Relaxed structures: amorphous Si0.7Tb0.3O1.59N0.18 on GaN

The learned potential PET-MAD made the insulator by melting and quenching. DFT then relaxed each cell, the stacks only partly.

A cell of the glass alone (N6O65Si28Tb12), relaxed in r2SCAN:
111
Lattice="12.168 0.0363 0.1973 0.0363 11.7148 0.0249 0.1973 0.0249 11.2914" pbc="T T T"
O 3.202 4.612 0.24
O 10.792 8.086 0.231
N 10.585 1.034 0.396
O 1.055 1.927 0.417
Si 4.765 4.44 0.533
Tb 1.168 4.77 0.498
Si 10.119 4.485 0.728
N 5.129 2.704 0.788
Tb 8.402 1.564 0.955
Tb 4.044 10.576 1.088
O 0.857 6.834 1.336
O 2.353 9.166 1.295
O 9.114 3.536 1.479
O 5.775 8.909 1.489
O 10.783 10.277 1.528
Si 10.273 8.746 1.625
O 11.064 5.341 1.761
O 8.641 8.823 1.844
O 2.776 0.47 1.92
Si 1.657 1.583 1.936
O 7.672 11.166 1.865
N 5.199 4.735 2.191
O 3.4 6.889 2.22
Si 5.376 3.049 2.444
O 2.07 3.094 2.515
Si 11.826 6.54 2.608
Si 2.769 8.316 2.602
O 6.874 2.422 2.781
O 10.909 7.866 2.834
O 0.436 1.094 2.927
Si 5.587 8.567 3.046
Si 8.073 10.02 2.952
Si 4.393 5.91 3.125
O 4.035 9.225 3.24
O 4.339 2.574 3.626
O 5.474 7.053 3.641
O 0.146 5.85 3.78
O 1.635 8.277 3.787
O 6.783 9.38 3.764
Si 2.973 3.461 3.912
O 9.19 10.331 4.035
N 3.352 5.096 4.173
Si 7.278 1.93 4.286
Si 0.581 0.433 4.376
O 0.21 10.533 4.372
O 6.246 0.661 4.499
O 8.769 1.48 4.547
O 2.103 0.505 4.945
Si 1.06 9.262 4.936
O 1.962 3.21 5.185
O 6.824 3.157 5.26
Tb 1.49 5.46 5.346
Tb 9.864 11.626 5.554
O 11.77 1.094 5.696
O 2.325 9.759 5.822
Si 5.817 0.115 5.932
O 12.273 8.452 6.139
O 4.315 11.495 6.149
Si 2.734 11.287 6.172
O 6.752 10.562 6.342
Si 6.389 2.94 6.789
O 6.289 1.263 7.014
O 4.891 3.451 7.038
Tb 1.05 2.199 7.108
O 7.319 8.229 7.221
O 1.647 6.795 7.333
O 0.778 4.363 7.409
Si 0.335 7.88 7.448
O 1.983 0.078 7.488
Si 6.643 9.615 7.639
O 9.448 11.738 7.781
O 7.495 3.273 7.886
O 11.538 6.586 8.041
O 9.928 9.08 8.112
O 5.095 9.41 8.084
Si 0.769 5.683 8.297
O 8.702 6.1 8.313
O 6.114 6.252 8.332
Si 7.48 7.133 8.397
O 2.821 2.44 8.451
Si 4.137 3.333 8.492
O 3.886 4.909 8.845
O 0.408 8.722 8.761
O 7.572 10.38 8.794
Si 9.362 10.405 8.764
Tb 7.76 1.203 8.881
O 0.29 1.733 9.319
O 5.253 2.538 9.45
Si 4.96 5.995 9.475
Si 4.36 9.073 9.527
Tb 10.082 7.393 9.63
Tb 2.064 0.254 9.697
O 4.195 7.442 9.698
Tb 7.866 4.553 9.767
O 7.786 7.884 9.839
O 2.903 9.746 9.802
O 0.984 5.84 9.857
O 8.514 2.559 10.284
N 9.614 10.652 10.415
O 5.337 9.784 10.572
N 5.871 5.277 10.688
O 0.378 10.75 10.651
O 4.002 0.59 10.752
O 6.629 0.669 10.805
Si 5.266 1.593 10.818
O 9.67 5.437 10.859
Tb 1.11 8.584 10.863
Si 11.928 2.054 11.039
Tb 7.45 9.749 11.232
O 11.581 3.656 11.264
Si 11 11.133 11.369

A cell of the glass alone (N6O65Si28Tb12), relaxed in r2SCAN:
111
Lattice="11.3799 0.1609 0.2931 0.1609 11.2445 -0.1532 0.2931 -0.1532 11.8896" pbc="T T T"
Tb 8.513 8.691 0.229
Si 0.413 7.781 0.273
N 6.108 3.326 0.449
O 2.781 3.044 0.529
Si 0.561 1.109 0.644
Si 10.329 3.836 0.729
O 11.07 11.305 0.848
O 7.879 1.245 0.934
Tb 4.409 4.704 1.177
O 0.952 6.508 1.177
O 8.837 3.602 1.317
Si 7.407 2.777 1.414
O 6.888 7.942 1.428
Si 5.318 8.23 1.39
O 11.218 8.939 1.754
O 11.282 4.365 1.942
O 4.976 9.738 1.935
O 8.939 10.201 1.997
N 1.094 1.655 2.146
Si 2.464 2.701 2.114
Si 10.535 10.367 2.079
O 4.551 6.933 2.189
Si 0.252 5.636 2.32
Tb 6.804 11.134 2.413
O 3.662 1.711 2.694
O 2.784 4.147 2.692
O 7.03 2.404 2.984
O 10.154 6.33 3.046
O 5.594 4.901 3.409
O 11.135 11.042 3.432
Si 0.693 0.809 3.603
Si 4.939 6.331 3.684
O 1.032 5.728 3.751
O 2.112 0.077 4.06
Si 3.473 0.967 4.142
O 6.972 9.885 4.113
O 8.325 7.61 4.202
O 4.928 0.367 4.409
O 5.698 7.548 4.439
Si 9.736 6.928 4.474
O 0.176 1.934 4.578
O 3.629 6.149 4.648
Si 7.074 8.432 4.723
Si 2.109 5.671 4.942
O 10.869 7.999 4.927
Tb 6.554 3.413 4.98
O 3.187 2.012 5.352
O 1.906 4.227 5.634
O 9.505 5.789 5.636
O 7.78 0.598 6.009
O 6.674 5.541 5.964
O 9.801 9.986 6.06
Tb 6.049 10.883 6.072
O 1.739 6.698 6.157
Tb 10.759 3.414 6.32
O 6.933 8.693 6.303
Si 10.954 8.9 6.254
O 0.906 9.606 6.329
O 8.37 3.733 6.395
Si 2.448 2.921 6.466
Si 8.161 5.379 6.634
Si 9.093 0.15 6.767
O 5.993 2.315 6.88
O 9.94 1.495 6.989
Tb 5.289 7.313 6.952
O 4.466 9.541 7.122
O 1.126 2.501 7.26
O 3.641 3.249 7.488
O 10.932 7.818 7.523
Si 1.03 6.967 7.583
Si 1.268 9.72 7.92
Si 4.88 2.373 8.06
N 8.273 6.073 8.124
O 2.367 10.855 8.15
O 4.586 0.708 8.197
O 8.916 11.031 8.211
O 1.882 8.213 8.306
Si 3.957 10.511 8.318
Tb 8.428 2.465 8.475
O 10.108 3.922 8.524
O 4.397 5.826 8.521
O 0.807 5.768 8.581
O 6.106 7.804 8.867
O 11.324 10.178 9.104
Si 7.273 6.782 9.3
Tb 0.392 2.833 9.412
Si 10.036 11.112 9.413
N 5.449 3.234 9.451
O 10.242 1.41 9.721
Si 5.086 4.919 9.704
Tb 10.103 6.012 9.693
O 4.12 9.752 9.726
O 2.487 2.486 9.883
O 6.549 5.542 10.104
Tb 3.666 7.47 10.165
N 7.35 1.423 10.278
O 8.368 7.397 10.332
O 9.239 10.575 10.76
Si 6.007 2.284 10.875
O 4.174 5.278 11.025
Si 3.17 1.833 11.136
N 4.711 1.218 11.181
O 10.634 4.493 11.232
O 1.971 8.136 11.334
Si 7.797 0.3 11.418
O 10.761 7.449 11.566
O 2.2 0.539 11.668
O 4.936 8.088 11.809
Tb 4.556 10.391 11.778
O 6.948 10.418 11.899
O 11.446 2.336 12.073

A cell of the glass alone (N6O65Si28Tb12), relaxed in r2SCAN:
111
Lattice="11.4275 -0.0049 0.3205 -0.0049 11.9244 -0.0632 0.3205 -0.0632 11.6411" pbc="T T T"
Si 2.117 11.063 0.016
O 5.762 8.512 0.342
Si 4.786 7.17 0.418
O 0.516 11.008 0.377
O 1.223 8.198 0.458
O 8.459 8.242 0.829
Tb 10.57 9.053 0.833
O 9.302 11.032 1.015
O 1.941 2.305 1.127
O 10.616 4.395 1.087
O 7.01 0.567 1.395
O 8.456 5.662 1.441
O 3.21 4.711 1.484
O 2.824 10.95 1.471
Tb 5.105 11.012 1.654
O 4.13 7.252 1.911
Tb 1.788 6.452 1.999
Si 8.263 11.766 1.975
Si 2.33 3.534 2.118
Si 9.796 5.14 2.286
O 4.553 1.003 2.568
O 10.687 6.572 2.645
O 1.065 4.407 2.663
O 9.103 0.926 2.918
O 7.564 10.66 2.998
Tb 1.098 10.94 2.965
O 10.941 9.182 3.062
O 4.741 9.553 3.134
Si 4.541 7.991 3.395
O 2.738 2.757 3.527
N 9.587 4.075 3.536
Si 3.729 1.474 3.842
Si 10.583 7.775 3.886
O 3.015 7.7 4.027
O 5.734 7.267 4.114
O 11.396 0.762 4.158
O 7.159 2.576 4.226
Tb 0.175 3.217 4.232
O 0.591 7.502 4.341
O 2.723 0.313 4.414
Si 9.809 0.75 4.356
Si 8.531 3.393 4.606
O 9.223 7.614 4.642
Si 7.64 10.8 4.621
N 1.661 9.99 4.912
Si 1.854 8.337 5.029
O 9.131 11.386 5.008
O 6.59 0.071 5.132
O 4.723 1.924 5.052
O 9.499 2.119 5.244
Si 6.289 1.671 5.257
O 0.521 4.756 5.537
O 7.183 9.555 5.469
Tb 7.228 7.209 5.706
Si 2.459 11.262 5.722
O 8.125 4.419 5.778
O 2.961 5.032 6.496
O 3.802 10.913 6.492
O 5.605 5.713 6.593
O 2.16 7.903 6.575
O 1.43 0.298 6.681
O 6.78 1.998 6.793
Si 1.386 4.84 6.865
Tb 5.77 10.187 7.07
Si 4.372 4.978 7.279
Si 8.42 4.564 7.401
O 4.669 3.351 7.63
O 8.389 6.158 7.579
O 6.247 8.213 7.618
O 1.214 3.458 7.662
O 9.343 3.343 7.852
O 0.885 6.043 7.85
Si 1.24 7.604 7.882
Si 0.445 0.199 7.971
Si 6.139 2.882 8.05
O 11.358 8.556 8.078
N 10.316 11.303 8.089
Tb 8.857 1.21 8.245
O 7.013 4.24 8.272
O 7.085 11.334 8.42
O 4.284 5.604 8.794
Tb 6.456 6.449 8.823
Si 11.041 9.94 8.836
O 1.01 10.865 8.882
Si 0.813 2.995 9.168
N 11.399 1.508 9.279
O 6.569 2.028 9.325
O 1.919 7.896 9.331
Si 7.246 11.258 10.023
N 2.192 2.997 10.12
O 11.261 4.166 10.153
O 8.465 0.449 10.395
O 10.521 9.679 10.357
O 7.725 9.781 10.492
N 7.909 6.935 10.562
Tb 3.599 4.79 10.724
O 3.003 9.806 10.719
Si 2.495 8.272 10.786
Tb 10.671 -0.061 10.928
O 5.935 11.634 10.924
O 2.816 0.435 10.953
O 3.788 7.328 11.078
Si 2.894 2.023 11.236
Si 7.59 8.411 11.288
O 4.428 2.599 11.36
Si 11.522 5.111 11.426
O 1.594 5.593 11.439
O 5.612 5.737 11.448
O 10.559 6.495 11.36
Tb 6.408 1.801 11.471
Si 8.971 6.587 11.797

A cell of the glass alone (N6O65Si28Tb12), relaxed in r2SCAN:
111
Lattice="11.608 0.5321 0.1118 0.5321 11.4203 -0.4472 0.1118 -0.4472 11.7594" pbc="T T T"
Si 11.756 11.322 -0.119
O 10.973 9.955 0.231
O 3.769 8.377 0.33
O 7.15 8.701 0.305
O 11.219 6.647 0.547
Si 7.167 7.121 0.649
Tb 8.657 10.231 0.592
O 8.774 6.731 0.656
Tb 4.29 5.792 0.977
O 4.752 11.068 1.038
O 2.744 4.045 1.079
O 0.488 0.12 1.369
O 7.326 4.19 1.413
O 1.445 8.02 1.584
Si 10.084 6.622 1.679
Si 3.131 8.476 1.81
O 7.266 11.224 1.835
N 6.498 6.663 2.19
Si 5.785 10.824 2.27
Si 6.519 4.926 2.639
O 9.832 5.334 2.633
Si 0.786 0.994 2.736
O 0.459 2.553 2.715
O 4.998 4.476 2.683
N 3.402 7.009 2.665
O 10.334 7.875 2.667
O 5.585 9.239 2.717
O 2.952 9.785 2.708
O 0.946 5.543 2.845
Si 1.725 6.946 2.89
O 2.392 1.086 3.14
O 9.777 10.476 3.074
Tb 2.252 3.72 3.181
Si 6.508 8.023 3.241
O 7.992 8.653 3.151
O 9.167 2.757 3.416
Si 9.517 8.973 3.592
Si 9.091 4.321 3.723
O 7.513 4.758 3.904
O 4.767 0.291 3.986
O 11.641 0.696 4.07
O 1.16 7.704 4.227
Tb 1.775 9.834 4.422
Si 3.337 0.863 4.464
Tb 9.538 1.029 4.496
O 3.589 2.48 4.835
O 6.217 7.587 4.779
Tb 11.275 6.545 4.857
O 9.786 4.744 5.131
O 1.778 4.955 5.234
N 9.889 8.516 5.152
N 2.599 0.069 5.722
Si 6.598 7.863 6.308
Si 4.048 2.847 6.376
O 3.042 9.301 6.449
O 4.041 4.466 6.522
Si 9.236 9.229 6.478
O 7.505 9.286 6.452
O 9.534 1.92 6.623
O 5.558 2.313 6.557
Si 2.621 5.244 6.562
O 9.794 10.787 6.616
Si 3.551 10.911 6.787
O 11.072 6.25 6.988
O 2.876 6.787 6.959
O 7.638 6.769 6.97
O 5.239 7.93 7.191
Tb 9.195 4.479 7.269
O 3.051 2.162 7.399
O 5.023 10.846 7.394
Si 3.611 8.135 7.456
Si 8.975 0.863 7.686
O 7.328 0.817 7.751
Si 6.452 2.241 7.894
O 1.763 4.643 7.859
O 9.461 8.495 7.907
O 7.454 3.448 7.992
Si 11.835 5.693 8.259
Si 8.366 7.358 8.394
Tb 6.835 10.466 8.516
O 1.955 -0.238 8.598
O 11.098 4.216 8.571
Tb 1.606 2.36 8.905
O 9.026 6.057 9.017
O 7.206 8.206 9.124
N 3.369 8.622 9.062
O 9.456 1.101 9.216
O 5.578 1.8 9.198
Si 2.65 10.108 9.47
O 11.781 6.599 9.584
N 3.288 3.006 10.219
O 1.203 9.834 10.246
O 8.634 10.681 10.192
Tb 5.366 7.972 10.441
O 5.774 10.141 10.392
Si 4.807 2.411 10.527
O 3.374 11.012 10.609
Si 8.883 0.67 10.708
Tb 10.373 5.012 10.657
O 0.817 3.403 10.833
O 8.578 3.941 10.805
O 5.873 3.466 11.176
O 2.583 5.494 11.23
Tb 1.118 7.167 11.17
Si 2.303 3.861 11.324
Si 4.844 11.123 11.284
O 6.196 6.089 11.357
O 7.822 1.641 11.452
O 10.217 0.558 11.635
O 4.819 1.208 11.619
Si 7.444 3.227 11.631

A cell of the glass alone (N6O65Si28Tb12), relaxed in r2SCAN:
111
Lattice="11.7029 0.0241 -0.109 0.0241 11.2459 -0.1953 -0.109 -0.1953 11.6402" pbc="T T T"
Si 1.241 10.275 -0.08
Si 3.766 0.62 0.279
O 6.492 2.771 0.419
Si 4.276 6.017 0.439
O 7.904 8.27 0.565
O 1.524 8.916 0.78
Si 9.57 4.088 0.934
O 8.78 5.444 0.881
O 4.933 11.124 0.915
O 4.328 4.545 0.972
O 2.744 1.524 1.146
O 2.818 6.6 1.082
O 5.393 7.03 1.097
O 0.587 0.113 1.171
Tb 6.713 10.131 1.4
O 11.037 4.295 1.553
O 7.691 0.76 1.726
Si 7.292 2.332 1.73
Si 2.337 8.021 1.806
O 8.815 2.937 1.88
Tb 9.916 0.55 2.069
Si 1.412 1.39 2.14
O 11.495 1.964 2.335
O 3.762 8.663 2.289
Tb 8.533 6.926 2.412
Si 4.952 7.59 2.562
O 1.684 3.024 2.72
O 9.162 9.757 2.744
Tb 3.129 4.669 2.798
Si 0.112 3.632 2.949
O 6.486 2.799 3.047
O 6.312 8.428 2.999
O 10.572 6.957 3.146
O 1.447 7.714 3.111
O 0.983 5.218 3.246
O 1.888 0.541 3.448
O 7.252 5.357 3.474
O 4.487 6.418 3.531
Si 0.35 6.66 3.705
Si 7.014 3.926 4.107
Si 8.953 10.385 4.235
O 9.374 0.705 4.251
N 11.134 3.666 4.402
O 7.299 10.278 4.48
Si 6.668 8.79 4.647
O 3.249 10.131 4.623
Si 2.738 0.456 4.813
O 7.93 7.755 4.828
O 8.352 3.375 4.888
N 3.257 4.333 5.086
N 4.016 1.482 5.229
Si 9.774 4.114 5.216
O 5.824 3.831 5.285
O 9.477 5.686 5.427
O 0.604 6.589 5.37
N 5.324 8.464 5.512
Si 4.279 3.096 5.567
O 9.665 10.032 5.645
Tb 4.853 6.18 5.741
Si 3.812 9.14 5.779
O 2.937 7.701 5.938
Tb 1.191 4.147 5.983
O 1.679 0.708 6.072
Si 8.386 6.718 6.078
O 7.033 5.907 6.432
Tb 9.478 1.115 6.571
Si 1.536 7.138 6.616
O 10.106 3.486 6.743
O 3.545 9.931 7.13
O 4.432 3.164 7.247
O 9.123 7.57 7.195
O 7.446 1.918 7.281
O 1.955 5.782 7.419
O 11.308 0.303 7.506
O 0.818 8.294 7.489
Tb 3.986 0.867 7.566
Si 1.05 1.005 7.579
Tb 10.33 9.238 7.616
Tb 6.661 4.039 7.723
N 1.204 2.698 7.848
O 5.792 -0.028 8.046
O 5.015 6.056 8.121
N 8.553 10.962 8.261
Si 7.136 0.726 8.368
Si 9.826 3.814 8.357
O 2.086 0.346 8.646
O 8.518 4.639 8.575
O 9.66 2.215 8.814
Tb 3.447 4.471 8.874
Tb 2.291 9.443 8.907
O 11.188 4.318 9.053
Si 0.726 3.212 9.431
Si 5.07 7.093 9.398
O 4.071 8.303 9.369
O 5.419 3.489 9.647
O 6.613 7.516 9.83
O 6.973 1.421 9.865
O 9.121 8.904 9.887
Si 8.646 10.548 9.871
O 1.905 3.938 10.207
O 0.4 9.7 10.198
Si 10.169 1.845 10.322
O 0.075 1.965 10.348
O 4.339 6.007 10.48
Si 5.761 2.236 10.605
Si 7.699 8.397 10.647
O 4.39 1.322 10.731
O 7.286 10.073 10.748
O 9.597 0.379 10.909
O 2.658 10.553 11.04
O 9.558 3.032 11.199

A cell of the glass alone (N6O65Si28Tb12), relaxed in r2SCAN:
111
Lattice="11.574 -0.4666 0.2194 -0.4666 11.4534 0.1355 0.2194 0.1355 11.6992" pbc="T T T"
Si 7.488 3.044 0.322
O 7.618 6.792 0.338
O 7.746 1.48 0.775
N 9.828 8.251 0.781
O 7.986 10.263 0.897
O 3.974 0.798 1.068
O 1.796 6.242 1.232
O 1.812 10.205 1.21
O 10.54 10.911 1.178
Si 11.218 1.039 1.335
Si 8.903 6.866 1.346
O 6.734 3.882 1.439
O 1.125 1.906 1.482
Si 9.449 9.775 1.547
Tb 3.059 2.675 1.621
O 10.08 5.715 1.629
Tb 6.106 5.881 1.829
O 5.783 8.255 2.026
Si 2.895 11.04 2.083
O 10.166 1.433 2.52
O 4.098 10.142 2.619
Si 2.191 5.898 2.707
N 8.189 6.563 2.918
O 1.54 4.465 3.054
O 9.282 9.547 3.1
O 2.502 0.073 3.24
Si 9.615 5.543 3.241
O 3.785 5.936 3.162
Si 5.179 9.135 3.221
O 4.093 2.909 3.515
Si 10.063 2.369 3.795
N 9.617 3.972 3.841
O 1.836 6.902 4.044
O 6.244 9.928 4.174
O 0.069 2.757 4.331
N 10.462 6.611 4.322
O 4.361 8.186 4.31
Si 1.055 3.986 4.563
Si 3.566 6.849 4.586
Tb 8.69 8.143 4.568
O 9.3 1.642 5.027
Si 3.688 2.746 5.019
Si 0.235 6.825 5.001
Si 1.821 11.376 4.966
O 2.935 1.326 5.404
O 2.416 3.769 5.393
O 0.313 5.197 5.354
O 0.31 11.109 5.494
Si 6.621 10.388 5.724
O 8.226 10.161 5.781
O 2.747 10.311 5.757
O 6.647 0.525 6
O 3.803 6.304 6.045
O 7.177 7.061 6
Tb 10.401 0.124 6.175
Tb 9.669 3.677 6.217
O 0.579 7.732 6.222
O 4.657 2.942 6.275
O 5.73 9.57 6.765
O 7.796 2.872 7.049
Tb 4.335 0.592 7.203
Tb 1.344 9.483 7.21
Si 7.271 1.378 7.28
O 10.831 2.069 7.299
Si 8.008 6.642 7.32
O 8.755 5.227 7.415
Tb 5.201 7.643 7.457
O 9.116 7.856 7.503
Tb 3.268 4.077 7.741
O 8.492 0.409 7.801
O 1.178 4.134 7.991
O 3.181 8.719 8.139
O 1.686 11.373 8.2
O 6.134 1.615 8.388
Si 0.068 3.07 8.388
O 9.925 10.294 8.407
O 6.883 6.478 8.485
Tb 6.949 4.164 8.74
N 3.458 2.103 8.757
Si 9.322 8.746 8.845
Si 2.154 1.134 9.138
O 0.676 1.793 9.192
O 4.786 4.889 9.22
O 4.288 10.946 9.219
Si 8.512 10.937 9.205
Si 3.893 9.406 9.444
O 10.53 3.343 9.559
N 7.986 9.39 9.627
O 10.411 7.933 9.717
O 5.161 8.434 9.667
O 8.988 0.488 10.326
Tb 5.021 1.385 10.442
O 2.673 5.706 10.536
O 2.541 0.483 10.633
O 6.844 3.065 10.621
Si 4.224 5.102 10.777
O 2.948 9.364 10.762
O 0.416 9.966 10.756
O 0.591 7.394 11.031
Si 10.618 3.434 11.18
Si 11.12 8.157 11.175
Tb 6.56 8.735 11.341
Si 1.852 10.417 11.314
O 6.122 11.127 11.338
O 0.322 4.826 11.4
Si 1.362 6.053 11.425
O 4.059 3.623 11.462
O 9.14 3.902 11.643
Si 8.033 0.229 11.655
O 10.911 1.974 11.746
O 5.087 6.098 11.697
